Relaxed structures: V(110) on TiO2(101) (anatase structure)

The metal film is strained to fit the substrate, and the learned potential PET-MAD placed it. DFT then relaxed the substrate's upper half and the film's two nearest planes, with the rest of the film rigid.

The substrate's slab alone (48 O and 24 Ti atoms), relaxed in r2SCAN+rVV10:
72
Lattice="-2.6105 -7.0857 0 9.6164 -3.5429 0 0 0 28.1706" pbc="T T F"
O 7.01 -8.618 5.5
O 2.854 -5.076 5.5
O 8.315 -5.075 5.5
O 4.159 -1.533 5.5
O 0.202 -6.11 6.119
O 5.663 -6.11 6.119
O 1.507 -2.567 6.119
O 6.968 -2.567 6.119
Ti 5.5 -8.061 6.312
Ti 1.344 -4.518 6.312
Ti 6.805 -4.518 6.312
Ti 2.649 -0.976 6.312
O 3.659 -7.383 6.902
O -0.496 -3.841 6.902
O 4.964 -3.841 6.902
O 0.809 -0.298 6.902
Ti 2.66 -9.027 6.95
Ti -1.495 -5.484 6.95
Ti 3.965 -5.484 6.95
Ti -0.19 -1.941 6.95
O 6.343 -8.372 7.853
O 2.187 -4.829 7.853
O 7.648 -4.829 7.853
O 3.493 -1.286 7.853
O -1.166 -5.606 8.957
O 4.295 -5.606 8.957
O 0.139 -2.063 8.957
O 5.6 -2.063 8.957
Ti 6.766 -8.528 9.723
Ti 2.61 -4.986 9.723
Ti 8.071 -4.986 9.723
Ti 3.916 -1.443 9.723
O 1.609 -6.629 9.871
O 7.07 -6.629 9.871
O 2.915 -3.086 9.871
O 8.376 -3.086 9.871
O 5.01 -7.881 10.398
O 0.854 -4.338 10.398
O 6.315 -4.338 10.398
O 2.159 -0.796 10.398
Ti -0.183 -5.968 10.512
Ti 5.278 -5.968 10.512
Ti 1.122 -2.426 10.512
Ti 6.583 -2.425 10.512
O -1.825 -5.363 11.332
O 3.636 -5.363 11.332
O -0.52 -1.82 11.332
O 4.941 -1.82 11.332
O 0.281 -6.139 12.423
O 5.742 -6.139 12.423
O 1.586 -2.596 12.423
O 7.047 -2.596 12.423
O 2.993 -7.138 13.384
Ti -1.458 -5.498 13.365
Ti 4.002 -5.498 13.365
O -1.162 -3.595 13.384
O 4.299 -3.595 13.384
Ti -0.153 -1.955 13.365
Ti 5.308 -1.955 13.365
O 0.143 -0.052 13.384
Ti 1.152 -6.46 13.938
Ti 6.613 -6.46 13.938
Ti 2.458 -2.917 13.938
Ti 7.918 -2.917 13.938
O 6.443 -8.409 14.149
O 2.287 -4.866 14.149
O 7.748 -4.866 14.149
O 3.592 -1.323 14.149
O -0.352 -5.906 14.79
O 5.109 -5.906 14.79
O 0.954 -2.363 14.79
O 6.414 -2.363 14.79

The strained film alone (48 V atoms), relaxed in r2SCAN+rVV10:
48
Lattice="-2.6105 -7.0857 0 9.6164 -3.5429 0 0 0 28.1706" pbc="T T F"
V 6.96 -9.496 17.308
V 4.556 -8.61 17.308
V 2.152 -7.724 17.308
V -0.252 -6.839 17.308
V 7.029 -6.839 17.308
V 4.625 -5.953 17.308
V 2.22 -5.067 17.308
V -0.184 -4.181 17.308
V 7.098 -4.181 17.308
V 4.693 -3.296 17.308
V 2.289 -2.41 17.308
V -0.115 -1.524 17.308
V 5.791 -7.726 19.239
V 3.387 -6.84 19.239
V 0.983 -5.955 19.239
V 8.264 -5.955 19.239
V -1.421 -5.069 19.239
V 5.86 -5.069 19.239
V 3.456 -4.183 19.239
V 1.052 -3.297 19.239
V 8.333 -3.297 19.239
V 5.929 -2.412 19.239
V 3.525 -1.526 19.239
V 1.121 -0.64 19.239
V 6.959 -9.498 21.282
V 4.555 -8.612 21.282
V 2.151 -7.727 21.282
V -0.253 -6.841 21.282
V 7.028 -6.841 21.282
V 4.624 -5.955 21.282
V 2.22 -5.069 21.282
V -0.184 -4.184 21.282
V 7.097 -4.184 21.282
V 4.693 -3.298 21.282
V 2.289 -2.412 21.282
V -0.115 -1.527 21.282
V 5.792 -7.727 23.386
V 3.388 -6.841 23.386
V 0.984 -5.955 23.386
V 8.265 -5.955 23.386
V -1.42 -5.07 23.386
V 5.861 -5.07 23.386
V 3.456 -4.184 23.386
V 1.052 -3.298 23.386
V 8.333 -3.298 23.386
V 5.929 -2.412 23.386
V 3.525 -1.527 23.386
V 1.121 -0.641 23.386
